Relaxed surfaces of ZrCuSi (Pnma)

Miller indices refer to the conventional cell with roughly a = 6.5 Å, b = 3.9 Å, c = 7.3 Å. A slab's termination, or an adsorbate's site, needn't be the most stable one. Unless it was free, the lattice is the bulk crystal's, which may come from another functional.

A (210) slab with H added as an adsorbate (Cu12HSi12Zr12), relaxed in RPBE with the first 18 atoms held:
37
Lattice="7.3633 0 0 0 10.2929 0 0 0 21.6107" pbc="T T F"
Si 4.541 0.916 6.294
Si 6.504 6.063 6.294
Zr 5.912 3.383 6.58
Zr 5.133 8.529 6.58
Cu 6.874 0.434 6.933
Cu 4.171 5.58 6.933
Cu 3.199 2.779 7.169
Cu 0.483 7.925 7.169
Si 0.817 2.317 7.632
Zr 1.37 5.081 7.606
Si 2.864 7.463 7.632
Zr 2.311 10.228 7.606
Si 4.482 4.012 8.81
Si 6.563 9.158 8.81
Zr 5.089 1.307 9.07
Zr 5.956 6.453 9.07
Cu 6.887 3.484 9.391
Cu 4.158 8.63 9.391
Cu 0.479 0.707 9.714
Cu 3.213 5.859 9.711
Zr 2.249 2.898 10.062
Zr 1.4 8.032 10.063
Si 2.881 0.185 10.299
Si 0.834 5.331 10.26
Si 6.542 1.865 11.461
Zr 5.037 4.259 11.519
Si 4.502 7.036 11.462
Zr 5.996 9.403 11.506
Cu 4.163 1.407 11.944
Cu 6.867 6.545 11.967
Cu 0.467 3.747 12.215
Cu 3.197 8.909 12.183
Zr 1.442 0.789 12.53
Zr 2.265 5.941 12.502
Si 2.823 3.268 12.827
H 6.714 4.942 12.808
Si 0.868 8.421 12.83

A (210) slab with H added as an adsorbate (Cu12HSi12Zr12), relaxed in RPBE with the first 18 atoms held:
37
Lattice="7.3633 0 0 0 10.2929 0 0 0 21.6107" pbc="T T F"
Si 4.541 0.916 6.294
Si 6.504 6.063 6.294
Zr 5.912 3.383 6.58
Zr 5.133 8.529 6.58
Cu 6.874 0.434 6.933
Cu 4.171 5.58 6.933
Cu 3.199 2.779 7.169
Cu 0.483 7.925 7.169
Si 0.817 2.317 7.632
Zr 1.37 5.081 7.606
Si 2.864 7.463 7.632
Zr 2.311 10.228 7.606
Si 4.482 4.012 8.81
Si 6.563 9.158 8.81
Zr 5.089 1.307 9.07
Zr 5.956 6.453 9.07
Cu 6.887 3.484 9.391
Cu 4.158 8.63 9.391
Cu 0.482 0.689 9.715
Cu 3.211 5.86 9.723
Zr 2.271 2.886 10.041
Zr 1.412 8.028 10.032
Si 2.868 0.178 10.318
Si 0.806 5.316 10.296
Si 6.559 1.944 11.372
Zr 5.064 4.248 11.506
Si 4.532 7.025 11.481
Zr 6.066 9.423 11.569
Cu 4.168 1.403 11.929
Cu 6.897 6.527 11.936
Cu 0.499 3.756 12.201
Cu 3.251 8.913 12.159
Zr 1.356 0.737 12.533
Zr 2.27 5.895 12.53
Si 2.835 3.23 12.809
Si 0.976 8.299 12.785
H 6.832 0.273 13.056
